Relaxed structures: I41/amd Sn(101) on Cmcm CrB(010)

4 cells of Sn(101) on 9 of CrB(010), with [11-1] along [100]; the film is strained by +0.7% and −3.0% in the plane and +1.6% along its normal. The learned potential PET-MAD placed the film on the substrate, for up to three pairs of terminations. DFT then relaxed up to 6 Å on each side of the interface, with the rest of the substrate held and the rest of the film rigid, and the same atoms of each slab alone.

The interface (B54Cr54Sn40), relaxed in r2SCAN+rVV10:
148
Lattice="0 8.714 0 -8.6958 -2.9047 0 0 0 38.4" pbc="T T F"
Cr -6.523 -0.002 7.285
Cr -3.624 -0.002 7.285
Cr -0.726 -0.002 7.285
Cr -6.523 2.903 7.285
Cr -3.624 2.903 7.285
Cr -0.726 2.903 7.285
Cr -6.523 5.808 7.285
Cr -3.624 5.808 7.285
Cr -0.726 5.808 7.285
B -7.971 -1.455 7.715
B -5.072 -1.455 7.715
B -7.971 1.45 7.715
B -5.072 1.45 7.715
B -2.173 1.45 7.715
B -7.971 4.355 7.715
B -5.072 4.355 7.715
B -2.173 4.355 7.715
B -2.173 7.259 7.715
B -6.522 -1.453 8.8
B -6.522 1.452 8.8
B -3.623 1.452 8.8
B -0.725 1.452 8.8
B -6.522 4.357 8.8
B -3.623 4.357 8.8
B -0.725 4.357 8.8
B -3.623 7.261 8.8
B -0.725 7.261 8.8
Cr -7.97 0.002 9.446
Cr -5.072 0.002 9.446
Cr -2.173 0.002 9.446
Cr -7.97 2.907 9.446
Cr -5.072 2.907 9.446
Cr -2.173 2.907 9.446
Cr -7.97 5.811 9.446
Cr -5.072 5.811 9.446
Cr -2.173 5.811 9.446
Cr -6.521 -1.452 11.05
Cr -6.521 1.453 11.05
Cr -3.622 1.453 11.05
Cr -0.724 1.453 11.05
Cr -6.521 4.357 11.05
Cr -3.622 4.357 11.05
Cr -0.724 4.358 11.05
Cr -3.622 7.262 11.05
Cr -0.724 7.262 11.05
B -7.971 0 11.673
B -5.073 0 11.673
B -2.174 0 11.673
B -7.971 2.905 11.673
B -5.073 2.905 11.673
B -2.174 2.905 11.673
B -7.971 5.809 11.673
B -5.073 5.809 11.673
B -2.174 5.809 11.673
B -6.522 0 12.689
B -3.623 0 12.689
B -0.725 0 12.689
B -6.522 2.905 12.689
B -3.623 2.905 12.689
B -0.725 2.905 12.689
B -6.522 5.809 12.689
B -3.623 5.809 12.689
B -0.725 5.809 12.689
Cr -7.971 -1.454 13.32
Cr -5.07 -1.454 13.321
Cr -7.972 1.451 13.319
Cr -5.072 1.451 13.318
Cr -2.174 1.452 13.322
Cr -7.97 4.356 13.321
Cr -5.072 4.356 13.323
Cr -2.173 4.356 13.323
Cr -2.172 7.261 13.321
Cr -6.518 -0.006 14.93
Cr -3.618 -0.006 14.939
Cr -0.725 -0.002 14.94
Cr -6.521 2.904 14.934
Cr -3.622 2.903 14.94
Cr -0.727 2.898 14.934
Cr -6.517 5.804 14.935
Cr -3.621 5.806 14.939
Cr -0.722 5.806 14.934
B -7.972 -1.459 15.583
B -5.064 -1.454 15.587
B -7.976 1.443 15.579
B -5.069 1.444 15.577
B -2.171 1.443 15.593
B -7.964 4.358 15.587
B -5.066 4.351 15.6
B -2.176 4.352 15.597
B -2.171 7.265 15.587
B -6.517 -1.455 16.557
B -6.52 1.44 16.553
B -3.623 1.442 16.572
B -0.723 1.446 16.586
B -0.725 4.346 16.592
B -6.516 4.353 16.594
B -3.623 4.352 16.614
B -3.619 7.261 16.59
B -0.717 7.264 16.576
Cr -7.966 -0.009 17.168
Cr -5.071 -0.001 17.185
Cr -2.174 -0.008 17.204
Cr -7.965 2.893 17.158
Cr -5.083 2.882 17.173
Cr -2.178 2.893 17.177
Cr -7.955 5.809 17.181
Cr -5.068 5.81 17.173
Cr -2.163 5.817 17.158
Sn -6.48 -1.494 19.154
Sn -6.862 1.489 19.154
Sn -0.723 1.503 19.223
Sn -3.719 1.584 19.152
Sn -3.488 7.041 19.211
Sn -0.351 7.191 19.216
Sn -5.816 4.309 19.328
Sn -1.532 4.391 19.315
Sn -2.598 1.094 21.919
Sn -2.778 5.409 21.936
Sn -6.92 6.371 22.031
Sn -7.02 1.751 22.053
Sn -0.713 7.552 22.244
Sn -5.263 4.055 22.755
Sn -0.872 3.344 22.892
Sn -5.084 -0.192 22.95
Sn -8.044 -1.371 24.708
Sn -3.696 2.26 24.708
Sn -8.044 2.986 24.708
Sn -3.696 6.617 24.708
Sn -1.833 0.084 25.602
Sn -6.181 0.81 25.602
Sn -1.833 4.441 25.602
Sn -6.181 5.167 25.602
Sn -4.704 -0.957 27.507
Sn -0.356 2.674 27.507
Sn -4.704 3.4 27.507
Sn -0.356 7.031 27.507
Sn -7.189 -2.397 28.502
Sn -2.841 1.234 28.502
Sn -7.189 1.96 28.502
Sn -2.841 5.591 28.502
Sn -5.584 0.058 30.309
Sn -1.236 3.689 30.309
Sn -5.584 4.415 30.309
Sn -1.236 8.046 30.309
Sn -8.093 -1.357 31.248
Sn -3.745 2.273 31.248
Sn -8.093 3 31.248
Sn -3.745 6.63 31.248

The strained slab of I41/amd Sn(101) alone (Sn40), relaxed in r2SCAN+rVV10:
40
Lattice="0 8.714 0 -8.6958 -2.9047 0 0 0 25.6" pbc="T T F"
Sn -1.625 -0.01 6.743
Sn -5.971 0.712 6.745
Sn -1.622 4.342 6.767
Sn -5.975 5.077 6.761
Sn -8.475 -0.695 7.667
Sn -4.136 2.941 7.667
Sn -8.483 3.673 7.672
Sn -4.131 7.303 7.674
Sn -2.561 1.033 9.493
Sn -6.912 1.758 9.492
Sn -2.567 5.393 9.506
Sn -6.91 6.12 9.508
Sn -5.04 -0.413 10.467
Sn -0.693 3.214 10.459
Sn -5.044 3.936 10.463
Sn -0.695 7.572 10.468
Sn -7.91 -1.484 12.359
Sn -3.563 2.147 12.359
Sn -7.91 2.873 12.359
Sn -3.563 6.504 12.359
Sn -1.699 -0.029 13.253
Sn -6.047 0.697 13.253
Sn -1.699 4.328 13.253
Sn -6.047 5.054 13.253
Sn -4.57 -1.071 15.158
Sn -0.222 2.56 15.158
Sn -4.57 3.287 15.158
Sn -0.222 6.917 15.158
Sn -2.708 1.121 16.153
Sn -7.056 1.847 16.153
Sn -2.708 5.478 16.153
Sn -7.056 6.204 16.153
Sn -5.451 -0.056 17.96
Sn -1.103 3.575 17.96
Sn -5.451 4.301 17.96
Sn -1.103 7.932 17.96
Sn -7.959 -1.471 18.899
Sn -3.611 2.16 18.899
Sn -7.959 2.886 18.899
Sn -3.611 6.517 18.899

The interface (B54Cr54Sn40), relaxed in r2SCAN+rVV10:
148
Lattice="0 8.714 0 -8.6958 -2.9047 0 0 0 38.4" pbc="T T F"
B -6.52 0 6.969
B -3.621 0 6.969
B -0.722 0 6.969
B -6.52 2.904 6.969
B -3.621 2.904 6.969
B -0.722 2.905 6.969
B -6.52 5.809 6.969
B -3.621 5.809 6.969
B -0.722 5.809 6.969
Cr -7.969 -1.453 7.32
Cr -5.07 -1.452 7.32
Cr -7.969 1.452 7.32
Cr -5.07 1.452 7.32
Cr -2.172 1.452 7.32
Cr -7.969 4.357 7.32
Cr -5.07 4.357 7.32
Cr -2.172 4.357 7.32
Cr -2.172 7.262 7.32
Cr -6.522 -0.002 9.046
Cr -3.623 -0.002 9.046
Cr -0.725 -0.002 9.046
Cr -6.522 2.903 9.046
Cr -3.623 2.903 9.046
Cr -0.725 2.903 9.046
Cr -6.522 5.808 9.046
Cr -3.623 5.808 9.046
Cr -0.725 5.808 9.046
B -7.971 -1.454 9.597
B -5.073 -1.454 9.597
B -7.971 1.451 9.597
B -5.073 1.451 9.597
B -2.174 1.451 9.597
B -7.971 4.356 9.597
B -5.073 4.356 9.597
B -2.174 4.356 9.597
B -2.174 7.26 9.597
B -6.522 -1.453 10.655
B -6.522 1.452 10.655
B -3.624 1.452 10.655
B -0.725 1.452 10.655
B -6.522 4.357 10.655
B -3.624 4.357 10.655
B -0.725 4.357 10.655
B -3.624 7.261 10.655
B -0.725 7.261 10.655
Cr -7.971 0 11.272
Cr -5.073 0 11.272
Cr -2.174 0 11.272
Cr -7.971 2.905 11.272
Cr -5.073 2.905 11.272
Cr -2.174 2.905 11.272
Cr -7.971 5.809 11.272
Cr -5.073 5.809 11.272
Cr -2.174 5.809 11.272
Cr -6.525 -1.452 12.893
Cr -6.522 1.452 12.892
Cr -3.62 1.453 12.895
Cr -0.727 1.453 12.897
Cr -6.523 4.358 12.893
Cr -3.621 4.357 12.89
Cr -0.725 4.358 12.891
Cr -3.622 7.264 12.891
Cr -0.726 7.263 12.894
B -7.972 -0.001 13.528
B -5.072 0 13.524
B -2.175 0.001 13.532
B -7.97 2.907 13.524
B -5.074 2.905 13.523
B -2.174 2.903 13.527
B -7.972 5.811 13.529
B -5.073 5.811 13.524
B -2.174 5.812 13.523
B -6.522 0.001 14.557
B -3.625 0 14.564
B -0.726 0.001 14.562
B -6.522 2.906 14.562
B -3.624 2.906 14.559
B -0.725 2.908 14.557
B -6.523 5.81 14.56
B -3.624 5.809 14.557
B -0.724 5.811 14.557
Cr -7.973 -1.454 15.148
Cr -5.075 -1.449 15.13
Cr -7.969 1.457 15.134
Cr -5.073 1.452 15.127
Cr -7.97 4.36 15.137
Cr -5.073 4.355 15.128
Cr -2.177 4.361 15.13
Cr -2.174 7.259 15.141
Cr -2.178 1.453 15.151
Cr -6.501 -0.002 16.842
Cr -0.734 2.917 16.834
Cr -3.624 0.022 16.878
Cr -0.721 -0.01 16.856
Cr -6.526 2.902 16.892
Cr -3.633 2.905 16.859
Cr -6.558 5.819 16.869
Cr -3.606 5.792 16.863
Cr -0.712 5.803 16.855
B -5.051 -1.482 17.208
B -7.973 1.432 17.225
B -5.086 1.451 17.22
B -7.961 4.356 17.242
B -5.082 4.391 17.192
B -2.188 7.261 17.22
B -7.994 -1.422 17.287
B -2.162 1.468 17.282
B -2.168 4.348 17.253
Sn -5.477 -0.427 19.302
Sn -5.025 3.459 19.322
Sn -1.228 7.133 19.335
Sn -7.767 2.308 19.427
Sn -7.575 5.985 19.416
Sn -3.158 1.277 19.474
Sn -0.562 2.617 19.51
Sn -3.763 5.96 20.21
Sn -2.093 4.131 21.973
Sn -6.356 0.518 22.143
Sn -6.56 4.847 22.118
Sn -2.075 -0.152 22.158
Sn -0.195 2.059 22.972
Sn -4.585 2.784 23.015
Sn -0.338 6.311 23.015
Sn -4.585 7.037 22.973
Sn -3.08 0.903 24.844
Sn -7.428 1.629 24.844
Sn -3.08 5.26 24.844
Sn -7.428 5.986 24.844
Sn -5.565 -0.547 25.738
Sn -1.217 3.084 25.738
Sn -5.565 3.811 25.738
Sn -1.217 7.441 25.738
Sn -8.435 -1.588 27.643
Sn -4.088 2.043 27.643
Sn -8.435 2.769 27.643
Sn -4.088 6.4 27.643
Sn -2.225 -0.123 28.638
Sn -6.573 0.603 28.638
Sn -2.225 4.234 28.638
Sn -6.573 4.96 28.638
Sn -4.968 -1.299 30.445
Sn -0.62 2.332 30.445
Sn -4.968 3.058 30.445
Sn -0.62 6.688 30.445
Sn -3.129 0.916 31.384
Sn -7.477 1.643 31.384
Sn -3.129 5.273 31.384
Sn -7.477 6 31.384
